Relaxed structures from a DFT study of the aqueous equilibrium C6H6NO2⁺ ⇌ C6H5NO2 + H⁺; ligand, in any protonation state: picolinate

They can include metastable forms and fragments. Learned potentials proposed many of the starting structures.

A dissolved species (6 C, 6 H, 1 N and 2 O atoms, charge +1, singlet), relaxed in B3LYP-D4 in a continuum of water:
15
pbc="F F F"
N 0.706 0.186 0.939
C -0.227 0.06 1.892
C -1.543 -0.212 1.527
C -1.856 -0.346 0.175
C -0.852 -0.208 -0.794
C 0.443 0.063 -0.381
C 1.628 0.24 -1.283
O 2.735 0.472 -0.842
O 1.321 0.118 -2.562
H 0.107 0.181 2.922
H -2.302 -0.314 2.303
H -2.881 -0.559 -0.134
H -1.072 -0.308 -1.856
H 2.117 0.24 -3.115
H 1.677 0.386 1.21

A dissolved species (6 C, 6 H, 1 N and 2 O atoms, charge +1, singlet), relaxed in B3LYP-D4 in a continuum of water:
15
pbc="F F F"
N 0.884 0.475 -0.285
C 0.502 0.833 -1.519
C -0.774 0.504 -1.965
C -1.629 -0.194 -1.112
C -1.196 -0.552 0.171
C 0.084 -0.203 0.572
C 0.616 -0.554 1.93
O -0.04 -1.159 2.749
O 1.858 -0.126 2.104
H 1.235 1.376 -2.117
H -1.081 0.796 -2.969
H -2.635 -0.463 -1.44
H -1.839 -1.097 0.861
H 1.828 0.726 0.027
H 2.187 -0.365 2.993

A dissolved species with 12 outer waters (6 C, 30 H, 1 N and 14 O atoms, charge +1, singlet), relaxed in B3LYP-D4 in a continuum of water:
51
pbc="F F F"
N -1.085 0.185 3.191
C -1.382 0.339 4.488
C -2.551 -0.209 5.01
C -3.407 -0.902 4.156
C -3.077 -1.036 2.801
C -1.89 -0.483 2.337
C -1.414 -0.606 0.917
O -0.243 -0.395 0.626
O -2.348 -0.947 0.079
H -0.668 0.91 5.081
H -2.778 -0.083 6.069
H -4.332 -1.339 4.536
H -3.725 -1.572 2.11
H -1.994 -1.006 -0.906
H -0.189 0.666 2.858
O 1.024 -1.299 -2.652
H 1.536 -0.724 -2.036
H 1.398 -1.088 -3.538
O -2.153 1.644 -2.747
H -1.609 1.962 -3.482
H -1.959 0.676 -2.682
O -2.864 -2.883 -3.857
H -3.014 -3.716 -3.384
H -3.75 -2.598 -4.134
O 3.22 -0.057 3.383
H 4.104 0.284 3.177
H 2.989 -0.647 2.627
O 1.307 2.408 0.114
H 1.718 3.267 -0.06
H 0.342 2.519 -0.107
O 1.124 1.639 2.771
H 1.252 1.928 1.837
H 1.922 1.107 3.001
O -1.347 2.628 -0.331
H -1.658 3.544 -0.278
H -1.637 2.307 -1.224
O 2.282 -1.447 1.215
H 1.334 -1.209 1.146
H 2.322 -2.409 1.107
O 2.618 0.258 -0.991
H 2.688 -0.364 -0.235
H 2.146 1.048 -0.633
O -1.595 -1.005 -2.327
H -0.61 -1.126 -2.468
H -2.055 -1.691 -2.873
O 2.402 -0.582 -4.975
H 3.1 -0.158 -4.416
H 1.989 0.148 -5.459
O 4.249 0.399 -3.187
H 3.721 0.4 -2.352
H 4.545 1.314 -3.304

A dissolved species with 12 outer waters (6 C, 30 H, 1 N and 14 O atoms, charge +1, singlet), relaxed in B3LYP-D4 in a continuum of water:
51
pbc="F F F"
N -1.834 0.116 2.945
C -2.604 0.069 4.039
C -3.985 0.212 3.926
C -4.539 0.405 2.662
C -3.706 0.452 1.536
C -2.338 0.302 1.705
C -1.336 0.332 0.587
O -0.146 0.148 0.838
O -1.836 0.563 -0.583
H -2.089 -0.082 4.988
H -4.604 0.172 4.822
H -5.619 0.52 2.544
H -4.111 0.603 0.536
H -1.089 0.625 -1.344
H -0.798 0.008 3.087
O -0.164 0.763 -2.417
H 0.198 -0.126 -2.689
H 0.637 1.292 -2.145
O 3.161 -0.557 -2.28
H 4 -0.897 -2.627
H 2.447 -0.945 -2.842
O 1.917 2.069 1.076
H 2.523 1.419 1.49
H 1.102 1.541 0.963
O 1.975 -1.493 0.05
H 1.213 -0.885 0.149
H 2.478 -1.15 -0.726
O -0.444 -1.381 -5.731
H -0.795 -0.477 -5.533
H -1.228 -1.94 -5.837
O 0.862 -1.549 -3.325
H 0.406 -1.654 -4.195
H 0.655 -2.331 -2.762
O 0.755 -0.051 3.868
H 0.853 -0.564 4.683
H 1.582 -0.203 3.344
O -1.177 1.178 -4.985
H -0.874 1.148 -4.048
H -2.128 1.357 -4.938
O 0.632 -3.483 -1.374
H -0.247 -3.607 -0.986
H 1.095 -2.859 -0.766
O 2.159 1.982 -1.725
H 2.672 1.166 -1.919
H 2.171 2.06 -0.745
O 2.984 -0.256 2.282
H 3.834 -0.577 2.619
H 2.764 -0.819 1.499
O 0.744 2.787 3.639
H 1.172 2.757 2.76
H 0.699 1.839 3.884

A dissolved species with 12 outer waters (6 C, 30 H, 1 N and 14 O atoms, charge +1, singlet), relaxed in B3LYP-D4 in a continuum of water:
51
pbc="F F F"
N -2.144 -0.038 2.862
C -2.874 -0.078 3.983
C -4.194 0.369 3.98
C -4.732 0.859 2.792
C -3.944 0.893 1.635
C -2.636 0.432 1.694
C -1.704 0.415 0.515
O -0.587 -0.09 0.621
O -2.188 0.961 -0.552
H -2.376 -0.473 4.869
H -4.777 0.329 4.9
H -5.763 1.216 2.758
H -4.337 1.271 0.692
H -1.526 0.93 -1.393
H -1.139 -0.392 2.947
O -0.421 -3.23 -2.732
H -0.065 -4.089 -3.003
H -0.142 -3.12 -1.792
O 0.51 -2.592 -0.193
H 1.388 -2.247 -0.481
H 0.013 -1.78 0.03
O 1.048 -0.946 -3.257
H 0.547 -1.795 -3.251
H 1.728 -1.053 -2.551
O 0.905 2.958 -3.369
H 1.336 2.342 -4.02
H 0.613 3.728 -3.88
O 2.426 0.624 2.953
H 2.32 0.825 1.99
H 2.382 1.483 3.398
O 0.259 -0.983 3.574
H 0.47 -1.864 3.181
H 1.03 -0.405 3.358
O -0.8 0.942 -2.603
H -0.303 1.771 -2.805
H -0.143 0.213 -2.761
O 2.747 -1.254 -1.115
H 3.693 -1.462 -1.09
H 2.621 -0.414 -0.599
O 1.994 0.928 0.268
H 2.085 1.8 -0.196
H 1.041 0.705 0.256
O 2.342 3.273 -1.055
H 1.831 3.226 -1.9
H 1.982 4.041 -0.586
O 1.894 1.019 -4.991
H 2.857 0.957 -5.072
H 1.628 0.233 -4.456
O 0.744 -3.446 2.418
H 0.719 -3.218 1.456
H 1.643 -3.771 2.577
